Relaxed structures from a DFT study of Mo((CH3)3CN)2(N(CH3)2)2 adsorbed on Mo(110) precovered with 9.1 H per nm²

They can include metastable forms and reference structures, such as a clean host or a free molecule. Learned potentials proposed many of the starting structures, and made any amorphous part.

A slab (C12H46Mo101N4), relaxed in rev-vdW-DF2 with the first 50 atoms held:
163
Lattice="13.6343 0 0 -4.5448 12.8545 0 0 0 25" pbc="T T F"
Mo 0 0 6
Mo 2.727 0 6
Mo 5.454 0 6
Mo 8.181 0 6
Mo 10.907 0 6
Mo -0.909 2.571 6
Mo 1.818 2.571 6
Mo 4.545 2.571 6
Mo 7.272 2.571 6
Mo 9.998 2.571 6
Mo -1.818 5.142 6
Mo 0.909 5.142 6
Mo 3.636 5.142 6
Mo 6.363 5.142 6
Mo 9.089 5.142 6
Mo -2.727 7.713 6
Mo 0 7.713 6
Mo 2.727 7.713 6
Mo 5.454 7.713 6
Mo 8.181 7.713 6
Mo -3.636 10.284 6
Mo -0.909 10.284 6
Mo 1.818 10.284 6
Mo 4.545 10.284 6
Mo 7.272 10.284 6
Mo 0.909 1.286 8.226
Mo 3.636 1.286 8.226
Mo 6.363 1.286 8.226
Mo 9.089 1.286 8.226
Mo 11.816 1.286 8.226
Mo 0 3.856 8.226
Mo 2.727 3.856 8.226
Mo 5.454 3.856 8.226
Mo 8.181 3.856 8.226
Mo 10.907 3.856 8.226
Mo -0.909 6.427 8.226
Mo 1.818 6.427 8.226
Mo 4.545 6.427 8.226
Mo 7.272 6.427 8.226
Mo 9.999 6.427 8.226
Mo -1.818 8.998 8.226
Mo 0.909 8.998 8.226
Mo 3.636 8.998 8.226
Mo 6.363 8.998 8.226
Mo 9.089 8.998 8.226
Mo -2.727 11.569 8.226
Mo 0 11.569 8.226
Mo 2.727 11.569 8.226
Mo 5.454 11.569 8.226
Mo 8.181 11.569 8.226
Mo -0.889 2.563 10.44
Mo 1.845 2.555 10.445
Mo 10.021 2.591 10.42
Mo -1.807 5.149 10.448
Mo 0.913 5.132 10.45
Mo 9.092 5.151 10.449
Mo 2.737 7.698 10.44
Mo 5.461 7.718 10.449
Mo -0.919 10.282 10.443
Mo 1.801 10.255 10.427
Mo 9.989 10.286 10.449
Mo 3.638 12.847 10.448
Mo 10.884 0.031 10.467
Mo 4.598 2.534 10.475
Mo 7.317 2.55 10.466
Mo 3.656 5.127 10.452
Mo 6.379 5.132 10.453
Mo -0.006 7.707 10.452
Mo 8.177 7.72 10.45
Mo 10.903 7.716 10.456
Mo 4.513 10.294 10.465
Mo 7.23 10.313 10.487
Mo -1.804 12.843 10.454
Mo 0.947 12.819 10.467
Mo 9.082 12.85 10.452
Mo 11.001 3.875 12.502
Mo 0.904 8.921 12.524
Mo 3.702 1.239 12.616
Mo 0.947 1.297 12.641
Mo 11.851 1.295 12.586
Mo 2.78 3.823 12.632
Mo 5.519 3.807 12.622
Mo 0.063 3.852 12.596
Mo 8.213 3.854 12.594
Mo 1.855 6.375 12.65
Mo 4.578 6.372 12.639
Mo 7.308 6.413 12.635
Mo 10.037 6.426 12.649
Mo -1.8 8.961 12.642
Mo 3.659 8.96 12.575
Mo 6.362 9.007 12.622
Mo 9.082 9.003 12.637
Mo -2.693 11.55 12.63
Mo 0.019 11.542 12.602
Mo 8.178 11.568 12.616
Mo 9.152 1.334 12.689
Mo -0.879 6.392 12.682
Mo 2.705 11.481 12.716
Mo 6.458 1.214 13.009
Mo 5.42 11.585 13.004
H 2.157 8.028 13.643
H 2.228 0.361 13.708
H 13.163 0.391 13.666
H 1.295 2.938 13.747
H 4.061 2.909 13.69
H 5.876 5.492 13.721
H 11.299 5.489 13.741
H 8.587 5.566 13.737
H 4.935 8.036 13.671
H -0.525 8.069 13.737
H 7.642 8.097 13.716
H 10.373 8.093 13.738
H -1.472 10.62 13.73
H 9.472 10.664 13.695
H 0.401 5.501 13.768
H 3.137 5.501 13.759
Mo 8.215 0 14.795
N 9.466 1.796 14.835
H 0.49 12.013 14.825
H 11.348 0.846 14.899
H 11.409 2.657 14.936
H 7.931 3.259 14.889
N 2.402 11.084 14.885
N 6.52 1.192 14.972
N 5.372 11.67 14.969
H 9.621 3.902 15.053
H 3.918 9.626 15.115
H 0.481 10.204 15.05
C 10.854 1.753 15.28
C 8.936 3.071 15.312
H 5.386 3.642 15.347
C 1.004 11.149 15.297
H 8.07 11.278 15.27
H 3.828 1.511 15.351
H 2.259 9.037 15.446
H 6.508 9.237 15.387
C 2.947 9.893 15.548
C 5.836 1.677 16.205
C 6.096 11.223 16.196
C 7.576 11.651 16.183
H 7.724 12.733 16.249
C 4.363 1.218 16.269
C 5.791 3.219 16.281
C 6.131 9.684 16.322
H 4.25 0.14 16.409
H 10.943 1.742 16.387
H 8.83 3.087 16.416
H 0.9 11.286 16.393
H 6.767 3.674 16.473
H 5.159 9.24 16.557
H 3.08 10.076 16.633
H 8.095 11.194 17.04
H 3.862 1.717 17.112
H 5.118 3.524 17.096
H 6.827 9.402 17.126
H 6.59 0.027 17.43
H 9.968 0.072 17.395
C 6.594 1.129 17.425
H 7.641 1.474 17.427
C 5.401 11.826 17.428
H 4.351 11.5 17.494
H 6.129 1.468 18.364
H 5.905 11.51 18.356

A slab (C12H46Mo101N4), relaxed in rev-vdW-DF2 with the first 50 atoms held:
163
Lattice="13.6343 0 0 -4.5448 12.8545 0 0 0 25" pbc="T T F"
Mo 0 0 6
Mo 2.727 0 6
Mo 5.454 0 6
Mo 8.181 0 6
Mo 10.907 0 6
Mo -0.909 2.571 6
Mo 1.818 2.571 6
Mo 4.545 2.571 6
Mo 7.272 2.571 6
Mo 9.998 2.571 6
Mo -1.818 5.142 6
Mo 0.909 5.142 6
Mo 3.636 5.142 6
Mo 6.363 5.142 6
Mo 9.089 5.142 6
Mo -2.727 7.713 6
Mo 0 7.713 6
Mo 2.727 7.713 6
Mo 5.454 7.713 6
Mo 8.181 7.713 6
Mo -3.636 10.284 6
Mo -0.909 10.284 6
Mo 1.818 10.284 6
Mo 4.545 10.284 6
Mo 7.272 10.284 6
Mo 0.909 1.286 8.226
Mo 3.636 1.286 8.226
Mo 6.363 1.286 8.226
Mo 9.089 1.286 8.226
Mo 11.816 1.286 8.226
Mo 0 3.856 8.226
Mo 2.727 3.856 8.226
Mo 5.454 3.856 8.226
Mo 8.181 3.856 8.226
Mo 10.907 3.856 8.226
Mo -0.909 6.427 8.226
Mo 1.818 6.427 8.226
Mo 4.545 6.427 8.226
Mo 7.272 6.427 8.226
Mo 9.999 6.427 8.226
Mo -1.818 8.998 8.226
Mo 0.909 8.998 8.226
Mo 3.636 8.998 8.226
Mo 6.363 8.998 8.226
Mo 9.089 8.998 8.226
Mo -2.727 11.569 8.226
Mo 0 11.569 8.226
Mo 2.727 11.569 8.226
Mo 5.454 11.569 8.226
Mo 8.181 11.569 8.226
Mo -0.894 2.562 10.443
Mo 1.839 2.557 10.449
Mo 10.02 2.594 10.425
Mo 3.661 5.123 10.442
Mo 9.092 5.155 10.442
Mo 0.001 7.697 10.447
Mo 2.745 7.701 10.444
Mo 5.456 7.721 10.449
Mo 8.179 7.719 10.445
Mo -0.918 10.274 10.447
Mo 1.807 10.256 10.417
Mo 9.994 10.283 10.446
Mo 9.087 12.848 10.446
Mo 8.185 0.003 10.459
Mo 10.883 0.022 10.484
Mo 4.595 2.535 10.473
Mo 7.315 2.553 10.461
Mo -1.81 5.146 10.451
Mo 0.922 5.14 10.454
Mo 6.37 5.132 10.455
Mo -2.728 7.714 10.453
Mo 4.511 10.301 10.483
Mo 7.233 10.311 10.473
Mo 0.937 12.819 10.459
Mo -1.805 12.851 10.454
Mo 10.988 3.885 12.53
Mo 0.927 8.897 12.51
Mo 0.963 1.261 12.643
Mo 3.685 1.258 12.606
Mo 11.841 1.269 12.584
Mo 2.79 3.809 12.618
Mo 5.495 3.822 12.602
Mo 8.216 3.866 12.59
Mo 1.852 6.368 12.602
Mo 4.559 6.405 12.645
Mo 7.308 6.415 12.639
Mo 10.043 6.416 12.642
Mo -1.796 8.961 12.646
Mo 3.637 8.985 12.588
Mo 6.364 8.961 12.61
Mo 9.104 8.985 12.631
Mo -2.706 11.531 12.64
Mo -0.001 11.529 12.583
Mo 8.214 11.579 12.613
Mo 9.136 1.38 12.733
Mo 0.069 3.834 12.652
Mo -0.864 6.408 12.682
Mo 2.649 11.502 12.703
Mo 6.412 1.253 12.946
Mo 5.335 11.661 13.117
H 12.245 2.993 13.645
H 6.822 10.606 13.583
H 2.226 0.328 13.714
H 13.132 0.391 13.697
H 3.144 5.501 13.74
H 5.87 5.507 13.701
H 11.307 5.516 13.742
H 8.591 5.574 13.738
H -0.497 8.083 13.745
H 4.903 8.052 13.695
H 7.642 8.087 13.718
H 10.384 8.082 13.74
H -1.486 10.606 13.741
H 9.463 10.663 13.726
H 1.334 2.904 13.752
H 0.41 5.495 13.763
Mo 8.092 0.033 14.817
H 7.836 3.309 14.808
N 6.403 1.236 14.914
N 9.345 1.819 14.905
H 3.782 9.622 14.946
N 2.274 11.103 14.855
H 0.384 12.059 14.865
H 2.092 8.99 15.024
H 3.698 1.588 15.141
H 5.113 3.648 15.126
H 9.523 3.922 15.11
H 0.341 10.263 15.113
N 5.196 11.701 15.074
H 11.229 0.887 15.154
C 8.801 3.11 15.318
C 2.769 9.815 15.335
C 0.896 11.196 15.331
H 11.223 2.652 15.446
H 6.488 9.267 15.435
H 7.882 11.479 15.509
C 10.649 1.719 15.57
C 4.184 1.309 16.096
C 5.657 1.768 16.087
C 5.58 3.308 16.071
H 6.546 3.806 16.187
H 4.052 0.235 16.259
C 5.951 9.637 16.322
C 5.863 11.177 16.306
H 8.593 3.145 16.407
H 4.977 9.142 16.372
H 2.821 9.778 16.443
H 0.846 11.345 16.429
C 7.323 11.665 16.439
H 10.521 1.556 16.659
H 7.404 12.727 16.691
H 3.639 1.838 16.892
H 4.925 3.653 16.887
H 6.525 9.324 17.208
H 7.818 11.097 17.241
H 6.372 0.19 17.423
C 6.356 1.291 17.372
H 7.393 1.658 17.416
H 4.022 11.256 17.488
C 5.049 11.652 17.521
H 4.999 12.751 17.56
H 5.833 1.658 18.268
H 5.511 11.307 18.459

A slab (C12H46Mo101N4), relaxed in rev-vdW-DF2 with the first 50 atoms held:
163
Lattice="13.6343 0 0 -4.5448 12.8545 0 0 0 25" pbc="T T F"
Mo 0 0 6
Mo 2.727 0 6
Mo 5.454 0 6
Mo 8.181 0 6
Mo 10.907 0 6
Mo -0.909 2.571 6
Mo 1.818 2.571 6
Mo 4.545 2.571 6
Mo 7.272 2.571 6
Mo 9.998 2.571 6
Mo -1.818 5.142 6
Mo 0.909 5.142 6
Mo 3.636 5.142 6
Mo 6.363 5.142 6
Mo 9.089 5.142 6
Mo -2.727 7.713 6
Mo 0 7.713 6
Mo 2.727 7.713 6
Mo 5.454 7.713 6
Mo 8.181 7.713 6
Mo -3.636 10.284 6
Mo -0.909 10.284 6
Mo 1.818 10.284 6
Mo 4.545 10.284 6
Mo 7.272 10.284 6
Mo 0.909 1.286 8.226
Mo 3.636 1.286 8.226
Mo 6.363 1.286 8.226
Mo 9.089 1.286 8.226
Mo 11.816 1.286 8.226
Mo 0 3.856 8.226
Mo 2.727 3.856 8.226
Mo 5.454 3.856 8.226
Mo 8.181 3.856 8.226
Mo 10.907 3.856 8.226
Mo -0.909 6.427 8.226
Mo 1.818 6.427 8.226
Mo 4.545 6.427 8.226
Mo 7.272 6.427 8.226
Mo 9.999 6.427 8.226
Mo -1.818 8.998 8.226
Mo 0.909 8.998 8.226
Mo 3.636 8.998 8.226
Mo 6.363 8.998 8.226
Mo 9.089 8.998 8.226
Mo -2.727 11.569 8.226
Mo 0 11.569 8.226
Mo 2.727 11.569 8.226
Mo 5.454 11.569 8.226
Mo 8.181 11.569 8.226
Mo -0.889 2.563 10.443
Mo 1.844 2.553 10.449
Mo 10.022 2.597 10.425
Mo -1.807 5.148 10.448
Mo 0.925 5.131 10.446
Mo 3.662 5.124 10.449
Mo 9.09 5.157 10.443
Mo -0.002 7.7 10.448
Mo 2.74 7.696 10.443
Mo 8.176 7.723 10.449
Mo -0.923 10.278 10.443
Mo 1.801 10.253 10.425
Mo 9.987 10.285 10.449
Mo 10.884 0.028 10.468
Mo 4.603 2.53 10.477
Mo 7.321 2.551 10.462
Mo 6.372 5.132 10.456
Mo 5.462 7.721 10.452
Mo 10.903 7.716 10.452
Mo 4.511 10.297 10.468
Mo 7.227 10.315 10.487
Mo -1.805 12.849 10.456
Mo 0.944 12.815 10.461
Mo 3.644 12.849 10.457
Mo 9.084 12.844 10.452
Mo 10.987 3.886 12.522
Mo 0.907 8.914 12.522
Mo 0.983 1.272 12.646
Mo 3.702 1.253 12.612
Mo 11.855 1.276 12.577
Mo 0.08 3.845 12.639
Mo 2.807 3.8 12.616
Mo 5.506 3.805 12.613
Mo 8.217 3.86 12.589
Mo 1.855 6.356 12.639
Mo 4.582 6.362 12.646
Mo 7.313 6.418 12.643
Mo 10.039 6.424 12.642
Mo -1.801 8.961 12.642
Mo 3.657 8.965 12.577
Mo 6.357 9.005 12.619
Mo 9.083 9.003 12.628
Mo -2.704 11.533 12.643
Mo 0.009 11.534 12.589
Mo 8.172 11.572 12.619
Mo 9.156 1.35 12.712
Mo -0.878 6.406 12.673
Mo 2.687 11.485 12.712
Mo 6.434 1.235 12.974
Mo 5.407 11.601 13.022
H 12.263 2.99 13.616
H 2.177 8.009 13.615
H 2.238 0.33 13.718
H 13.158 0.389 13.671
H 5.889 5.493 13.718
H 11.3 5.513 13.74
H 8.592 5.574 13.74
H 4.927 8.032 13.671
H -0.523 8.076 13.739
H 7.642 8.098 13.713
H 10.371 8.092 13.729
H -1.482 10.608 13.74
H 9.456 10.662 13.712
H 1.338 2.922 13.753
H 0.402 5.5 13.766
H 3.145 5.477 13.753
Mo 8.166 0.01 14.796
H 7.883 3.279 14.808
H 0.445 12.051 14.809
N 6.466 1.216 14.933
N 9.404 1.799 14.884
N 2.344 11.104 14.883
N 5.316 11.666 14.986
H 11.301 0.886 15.09
H 9.571 3.903 15.086
H 3.834 9.617 15.09
H 0.413 10.251 15.083
H 3.765 1.589 15.165
H 5.198 3.635 15.159
C 8.857 3.086 15.303
H 6.522 9.238 15.312
C 0.949 11.195 15.303
H 8.006 11.339 15.311
H 11.282 2.65 15.401
H 2.162 9.05 15.398
C 10.72 1.709 15.525
C 2.864 9.891 15.524
C 4.249 1.292 16.115
C 5.724 1.744 16.111
C 5.654 3.285 16.106
H 6.623 3.777 16.232
C 6.084 9.624 16.248
C 6.022 11.166 16.206
C 7.497 11.619 16.249
H 4.113 0.217 16.261
H 8.664 3.12 16.395
H 5.112 9.148 16.406
H 0.854 11.363 16.395
H 7.625 12.693 16.412
H 10.621 1.534 16.614
H 2.994 10.042 16.613
H 3.706 1.81 16.921
H 4.995 3.627 16.918
H 6.744 9.311 17.071
H 8.012 11.095 17.068
H 6.428 0.154 17.438
C 6.422 1.255 17.391
H 7.464 1.609 17.429
H 4.253 11.327 17.492
C 5.293 11.682 17.459
H 5.284 12.781 17.493
H 5.908 1.625 18.291
H 5.794 11.326 18.374
